Relaxed structures: Fm-3m Tl2PtCl6(111) on P63/mmc WSe2(0001)

1 cell of Tl2PtCl6(111) on 4 of WSe2(0001), with [1-10] along [11-20]; the film is strained by −3.8% and −3.8% in the plane and +2.8% along its normal. The learned potential PET-MAD placed the film on the substrate, for up to three pairs of terminations. DFT then relaxed up to 6 Å on each side of the interface, with the rest of the substrate held and the rest of the film rigid, and the same atoms of each slab alone.

The interface (24 Cl, 4 Pt, 32 Se, 8 Tl and 16 W atoms), relaxed in r2SCAN+rVV10:
84
Lattice="6.5986 0 0 -3.2993 5.7146 0 0 0 60.48" pbc="T T F"
Se 1.656 0.946 7.081
Se 4.955 0.946 7.081
Se 0.006 3.803 7.081
Se 3.306 3.803 7.081
W 0.004 1.898 8.745
W 3.303 1.898 8.745
W -1.646 4.755 8.745
W 1.653 4.755 8.745
Se 1.653 0.945 10.405
Se 4.953 0.945 10.405
Se 0.004 3.803 10.405
Se 3.303 3.803 10.405
Se 0 1.905 13.721
Se 3.299 1.905 13.721
Se -1.65 4.762 13.721
Se 1.65 4.762 13.721
W 1.65 0.952 15.388
W 4.949 0.952 15.388
W 0 3.81 15.388
W 3.299 3.81 15.388
Se 0 1.905 17.054
Se 3.299 1.905 17.054
Se -1.65 4.762 17.054
Se 1.65 4.762 17.054
Se 1.65 0.952 20.263
Se 4.949 0.952 20.263
Se 0 3.81 20.263
Se 3.299 3.81 20.263
W 0 1.905 21.929
W 3.299 1.905 21.929
W -1.65 4.762 21.929
W 1.65 4.762 21.929
Se 1.65 0.952 23.596
Se 4.949 0.952 23.596
Se 0 3.81 23.596
Se 3.299 3.81 23.596
Se 0.003 -0.001 26.85
Se 3.302 0 26.845
Se -1.647 2.858 26.85
Se 1.653 2.858 26.85
W 0.003 1.905 28.509
W 3.303 1.9 28.512
W -1.642 4.765 28.512
W 1.648 4.765 28.512
Se 0.003 0 30.176
Se 3.302 0 30.18
Se -1.647 2.857 30.176
Se 1.653 2.857 30.176
Tl 0.016 1.897 33.35
Cl 3.315 1.879 33.318
Cl -1.62 4.767 33.319
Cl 1.645 4.764 33.312
Pt 0.017 5.707 34.66
Cl 1.695 0.932 36.032
Cl 4.946 0.927 36.026
Cl 0.018 3.828 36.026
Tl 3.319 3.801 36.154
Tl 0.02 5.705 38.917
Cl 4.933 2.837 39.043
Cl 1.676 2.886 39.043
Cl -3.251 5.683 39.044
Pt 3.319 3.801 40.407
Cl 3.284 1.919 41.764
Cl -1.637 4.716 41.772
Cl 1.704 4.759 41.774
Tl 0.015 1.894 41.896
Tl 3.319 3.801 44.674
Cl 1.633 0.932 44.8
Cl 4.975 0.982 44.8
Cl 0.049 3.779 44.801
Pt 0.019 1.896 46.164
Cl 6.583 0.014 47.521
Cl 1.662 2.811 47.53
Cl -1.595 2.854 47.531
Tl 0.015 5.704 47.653
Tl 0.019 1.894 50.462
Cl 3.316 1.864 50.625
Cl -1.61 4.765 50.628
Cl 1.64 4.765 50.612
Pt 0.024 5.7 52.002
Tl 3.332 3.793 53.34
Cl 1.698 0.923 53.367
Cl 4.957 0.923 53.356
Cl 0.026 3.816 53.355

The strained slab of Fm-3m Tl2PtCl6(111) alone (24 Cl, 4 Pt and 8 Tl atoms), relaxed in r2SCAN+rVV10:
36
Lattice="6.5986 0 0 -3.2993 5.7146 0 0 0 33.6" pbc="T T F"
Tl 0.015 1.903 6.843
Cl 3.312 1.877 6.767
Cl -1.616 4.775 6.77
Cl 1.637 4.773 6.756
Pt 0.017 5.711 8.115
Cl 1.701 0.933 9.503
Cl 4.944 0.928 9.492
Cl 0.02 3.837 9.494
Tl 3.321 3.804 9.621
Tl 0.026 5.705 12.434
Cl 4.939 2.837 12.56
Cl 1.682 2.886 12.561
Cl -3.244 5.683 12.561
Pt 3.325 3.801 13.924
Cl 3.29 1.919 15.281
Cl -1.631 4.716 15.29
Cl 1.711 4.759 15.291
Tl 0.021 1.894 15.413
Tl 3.325 3.801 18.192
Cl 1.639 0.932 18.317
Cl 4.981 0.982 18.318
Cl 0.055 3.779 18.318
Pt 0.026 1.896 19.681
Cl 6.59 0.014 21.039
Cl 1.668 2.811 21.047
Cl -1.589 2.854 21.048
Tl 0.021 5.704 21.17
Tl 0.025 1.894 23.979
Cl 3.323 1.864 24.143
Cl -1.603 4.765 24.146
Cl 1.646 4.764 24.13
Pt 0.03 5.699 25.519
Cl 1.704 0.923 26.884
Cl 4.963 0.923 26.873
Cl 0.032 3.816 26.872
Tl 3.338 3.793 26.857
